Relaxed structures from a DFT study of these cases:
- bulk tetragonal (P4mm) BaTiO3; stress-free
- bulk bcc V; stress-free
- a shorted capacitor of tetragonal (P4mm) BaTiO3 (001) between V(001) electrodes; 16 cation planes thick, ending in TiO2 below and BaO above, bcc V strained to fit the film, abrupt single-domain model

They can include metastable forms, forms that only their symmetry keeps from distorting, and reference structures, such as a clean host or a free molecule. Many lattices were held, and may come from another functional. Learned potentials proposed many of the starting structures, and made any amorphous part.

A periodic stack of film and electrode (8 Ba, 24 O, 8 Ti and 12 V atoms), relaxed in r2SCAN+rVV10 with its third lattice vector free:
52
Lattice="3.9652 0 0 0 3.9652 0 1.9826 1.9826 43.0568" pbc="T T T"
Ti 1.983 1.983 1.847
O 3.965 1.983 1.948
O 1.983 3.965 1.948
Ba 3.965 3.965 3.921
O 1.983 1.983 4.025
Ti 1.983 1.983 5.876
O 3.965 1.983 6.008
O 1.983 3.965 6.008
Ba 3.965 3.965 7.97
O 1.983 1.983 8.089
Ti 1.983 1.983 9.929
O 3.965 1.983 10.073
O 1.983 3.965 10.073
Ba 3.965 3.965 12.03
O 1.983 1.983 12.16
Ti 1.983 1.983 13.992
O 3.965 1.983 14.147
O 1.983 3.965 14.147
Ba 3.965 3.965 16.097
O 1.983 1.983 16.242
Ti 1.983 1.983 18.064
O 3.965 1.983 18.235
O 1.983 3.965 18.235
Ba 3.965 3.965 20.175
O 1.983 1.983 20.341
Ti 1.983 1.983 22.149
O 3.965 1.983 22.349
O 1.983 3.965 22.349
Ba 3.965 3.965 24.266
O 1.983 1.983 24.478
Ti 1.983 1.983 26.265
O 3.965 1.983 26.51
O 1.983 3.965 26.51
Ba 3.965 3.965 28.361
O 1.983 1.983 28.926
V 1.983 1.983 30.726
V 3.965 3.965 31.276
V 3.965 1.983 32.649
V 1.983 3.965 32.649
V 3.965 3.965 34.19
V 1.983 1.983 34.299
V 3.965 1.983 35.883
V 1.983 3.965 35.883
V 1.983 1.983 37.386
V 3.965 3.965 37.535
V 3.965 1.983 39.016
V 1.983 3.965 39.016
O 3.965 1.983 40.946
O 1.983 3.965 40.946
Ti 3.965 3.965 40.934
Ba 1.983 1.983 42.945
O 3.965 3.965 43.027

A periodic stack of film and electrode (8 Ba, 24 O, 8 Ti and 12 V atoms), relaxed in r2SCAN+rVV10 with its third lattice vector free:
52
Lattice="3.9652 0 0 0 3.9652 0 -1.9826 -1.9826 43.0303" pbc="T T T"
O 1.983 0 1.764
O 0 1.983 1.764
Ti 1.983 1.983 2
O 1.983 1.983 3.789
Ba 0 0 3.99
O 1.983 0 5.906
O 0 1.983 5.906
Ti 1.983 1.983 6.098
O 1.983 1.983 7.909
Ba 0 0 8.069
O 1.983 0 10.01
O 0 1.983 10.01
Ti 1.983 1.983 10.176
O 1.983 1.983 12
Ba 0 0 12.143
O 1.983 0 14.094
O 0 1.983 14.094
Ti 1.983 1.983 14.248
O 1.983 1.983 16.079
Ba 0 0 16.214
O 1.983 0 18.17
O 0 1.983 18.17
Ti 1.983 1.983 18.316
O 1.983 1.983 20.154
Ba 0 0 20.279
O 1.983 0 22.241
O 0 1.983 22.241
Ti 1.983 1.983 22.377
O 1.983 1.983 24.226
Ba 0 0 24.336
O 1.983 0 26.311
O 0 1.983 26.311
Ti 1.983 1.983 26.417
O 1.983 1.983 28.29
Ba 0 0 28.376
O 1.983 0 30.376
O 0 1.983 30.376
Ti 1.983 1.983 30.39
V 1.983 0 32.307
V 0 1.983 32.307
V 1.983 1.983 33.792
V 0 0 33.946
V 1.983 0 35.451
V 0 1.983 35.451
V 0 0 37.027
V 1.983 1.983 37.152
V 1.983 0 38.685
V 0 1.983 38.685
V 1.983 1.983 40.054
V 0 0 40.608
O 0 0 42.409
Ba 1.983 1.983 42.951
